Relaxed surfaces of Ca3Al2O6 (I4/mmm)

Miller indices refer to the conventional cell with roughly a = 3.7 Å, c = 18.9 Å. A slab's termination, or an adsorbate's site, needn't be the most stable one. Unless it was free, the lattice is the bulk crystal's, which may come from another functional.

A (001) slab with F added as an adsorbate (8 Al, 12 Ca, 1 F and 24 O atoms, net moment 0.8 μB), relaxed in r2SCAN with the first 24 atoms held:
45
Lattice="7.3093 0 0 0 7.3093 0 0 0 22.4589" pbc="T T F"
O 0 0 6.255
O 3.655 0 6.255
O 0 3.655 6.255
O 3.655 3.655 6.255
Ca 1.827 1.827 6.543
Ca 5.482 1.827 6.543
Ca 1.827 5.482 6.543
Ca 5.482 5.482 6.543
Al 0 0 8.027
Al 3.655 0 8.027
Al 0 3.655 8.027
Al 3.655 3.655 8.027
O 1.827 0 8.405
O 5.482 0 8.405
O 0 1.827 8.405
O 3.655 1.827 8.405
O 1.827 3.655 8.405
O 5.482 3.655 8.405
O 0 5.482 8.405
O 3.655 5.482 8.405
Ca 1.827 1.827 9.979
Ca 5.482 1.827 9.979
Ca 1.827 5.482 9.979
Ca 5.482 5.482 9.979
O 1.827 0.027 11.541
O 5.482 3.645 11.459
O 3.68 5.485 11.483
O 7.283 5.485 11.484
O 3.67 1.825 11.561
O 7.294 1.825 11.56
O 1.827 3.663 11.635
O 5.482 7.308 11.574
Al 3.657 3.666 11.955
Al 7.307 3.665 11.956
Al 0.029 7.274 11.987
Al 3.625 7.274 11.987
Ca 5.481 1.86 13.498
Ca 5.481 5.5 13.501
O 3.86 3.734 13.7
O 7.104 3.732 13.701
O 3.722 0.019 13.756
O 7.24 0.02 13.756
Ca 1.826 1.373 13.885
Ca 1.828 4.637 14.238
F 1.829 2.856 15.477

A (001) slab with F added as an adsorbate (8 Al, 12 Ca, 1 F and 24 O atoms, net moment 0.8 μB), relaxed in r2SCAN with the first 24 atoms held:
45
Lattice="7.3093 0 0 0 7.3093 0 0 0 22.4589" pbc="T T F"
O 0 0 6.255
O 3.655 0 6.255
O 0 3.655 6.255
O 3.655 3.655 6.255
Ca 1.827 1.827 6.543
Ca 5.482 1.827 6.543
Ca 1.827 5.482 6.543
Ca 5.482 5.482 6.543
Al 0 0 8.027
Al 3.655 0 8.027
Al 0 3.655 8.027
Al 3.655 3.655 8.027
O 1.827 0 8.405
O 5.482 0 8.405
O 0 1.827 8.405
O 3.655 1.827 8.405
O 1.827 3.655 8.405
O 5.482 3.655 8.405
O 0 5.482 8.405
O 3.655 5.482 8.405
Ca 1.827 1.827 9.979
Ca 5.482 1.827 9.979
Ca 1.827 5.482 9.979
Ca 5.482 5.482 9.979
O 3.676 1.828 11.523
O 7.29 1.828 11.519
O 1.828 3.676 11.523
O 5.483 3.659 11.546
O 3.659 5.483 11.544
O 1.828 7.291 11.52
O 5.483 7.307 11.549
O 7.307 5.483 11.552
Al 0.021 0.022 11.977
Al 3.634 0.019 11.974
Al 0.019 3.634 11.975
Al 3.636 3.636 11.972
Ca 5.48 5.479 13.543
Ca 5.465 1.82 13.621
Ca 1.828 5.47 13.621
O 3.692 3.697 13.726
O 7.279 3.689 13.73
O 3.695 7.274 13.728
O 7.276 7.282 13.732
Ca 1.808 1.828 14.117
F 1.858 1.878 16.092

A (001) slab with F added as an adsorbate (8 Al, 12 Ca, 1 F and 24 O atoms, net moment 1 μB), relaxed in HSE06+D4 with the first 24 atoms held:
45
Lattice="7.3093 0 0 0 7.3093 0 0 0 22.4589" pbc="T T F"
O 0 0 6.255
O 3.655 0 6.255
O 0 3.655 6.255
O 3.655 3.655 6.255
Ca 1.827 1.827 6.543
Ca 5.482 1.827 6.543
Ca 1.827 5.482 6.543
Ca 5.482 5.482 6.543
Al 0 0 8.027
Al 3.655 0 8.027
Al 0 3.655 8.027
Al 3.655 3.655 8.027
O 1.827 0 8.405
O 5.482 0 8.405
O 0 1.827 8.405
O 3.655 1.827 8.405
O 1.827 3.655 8.405
O 5.482 3.655 8.405
O 0 5.482 8.405
O 3.655 5.482 8.405
Ca 1.827 1.827 9.979
Ca 5.482 1.827 9.979
Ca 1.827 5.482 9.979
Ca 5.482 5.482 9.979
O 5.478 3.626 11.428
O 1.835 0.045 11.546
O 7.267 1.812 11.53
O 3.704 5.491 11.476
O 7.239 5.535 11.49
O 5.418 0.05 11.613
O 3.721 1.764 11.629
O 1.861 3.638 11.61
Al 0 3.659 11.92
Al 3.693 3.699 11.943
Al 3.566 7.209 12.034
Al 0.07 7.308 11.989
Ca 5.526 1.912 13.482
Ca 5.516 5.498 13.503
O 3.902 3.738 13.686
O 7.123 3.742 13.665
O 7.227 0.058 13.752
O 3.648 7.224 13.797
Ca 1.834 1.335 13.947
Ca 1.876 4.638 14.173
F 1.848 2.88 15.464

A (001) slab (8 Al, 12 Ca and 24 O atoms), relaxed in HSE06+D4 with the first 24 atoms held:
44
Lattice="7.3093 0 0 0 7.3093 0 0 0 22.4589" pbc="T T F"
O 0 0 6.255
O 3.655 0 6.255
O 0 3.655 6.255
O 3.655 3.655 6.255
Ca 1.827 1.827 6.543
Ca 5.482 1.827 6.543
Ca 1.827 5.482 6.543
Ca 5.482 5.482 6.543
Al 0 0 8.027
Al 3.655 0 8.027
Al 0 3.655 8.027
Al 3.655 3.655 8.027
O 1.827 0 8.405
O 5.482 0 8.405
O 0 1.827 8.405
O 3.655 1.827 8.405
O 1.827 3.655 8.405
O 5.482 3.655 8.405
O 0 5.482 8.405
O 3.655 5.482 8.405
Ca 1.827 1.827 9.979
Ca 5.482 1.827 9.979
Ca 1.827 5.482 9.979
Ca 5.482 5.482 9.979
O 1.827 0 11.543
O 5.482 0 11.543
O 0 1.827 11.543
O 3.655 1.827 11.543
O 1.827 3.655 11.543
O 5.482 3.655 11.543
O 0 5.482 11.543
O 3.655 5.482 11.543
Al 0 0 11.923
Al 3.655 0 11.923
Al 0 3.655 11.923
Al 3.655 3.655 11.923
Ca 1.827 1.827 13.399
Ca 5.482 1.827 13.399
Ca 1.827 5.482 13.399
Ca 5.482 5.482 13.399
O 0 0 13.691
O 3.655 0 13.691
O 0 3.655 13.691
O 3.655 3.655 13.691

A (001) slab with F added as an adsorbate (8 Al, 12 Ca, 1 F and 24 O atoms, net moment 1 μB), relaxed in HSE06+D4 with the first 24 atoms held:
45
Lattice="7.3093 0 0 0 7.3093 0 0 0 22.4589" pbc="T T F"
O 0 0 6.255
O 3.655 0 6.255
O 0 3.655 6.255
O 3.655 3.655 6.255
Ca 1.827 1.827 6.543
Ca 5.482 1.827 6.543
Ca 1.827 5.482 6.543
Ca 5.482 5.482 6.543
Al 0 0 8.027
Al 3.655 0 8.027
Al 0 3.655 8.027
Al 3.655 3.655 8.027
O 1.827 0 8.405
O 5.482 0 8.405
O 0 1.827 8.405
O 3.655 1.827 8.405
O 1.827 3.655 8.405
O 5.482 3.655 8.405
O 0 5.482 8.405
O 3.655 5.482 8.405
Ca 1.827 1.827 9.979
Ca 5.482 1.827 9.979
Ca 1.827 5.482 9.979
Ca 5.482 5.482 9.979
O 5.481 3.645 11.415
O 1.827 0.031 11.533
O 3.733 5.53 11.509
O 7.239 5.519 11.504
O 5.494 0.003 11.611
O 3.724 1.791 11.561
O 7.232 1.783 11.581
O 1.823 3.665 11.595
Al 3.673 3.657 11.924
Al 7.284 3.664 11.927
Al 0.093 7.272 12.021
Al 3.565 7.291 12.013
Ca 5.474 1.904 13.494
Ca 5.473 5.486 13.496
O 3.862 3.729 13.67
O 7.089 3.729 13.672
O 3.704 0.031 13.776
O 7.28 0 13.785
Ca 1.827 1.366 13.979
Ca 1.816 4.659 14.137
F 1.822 2.93 15.471
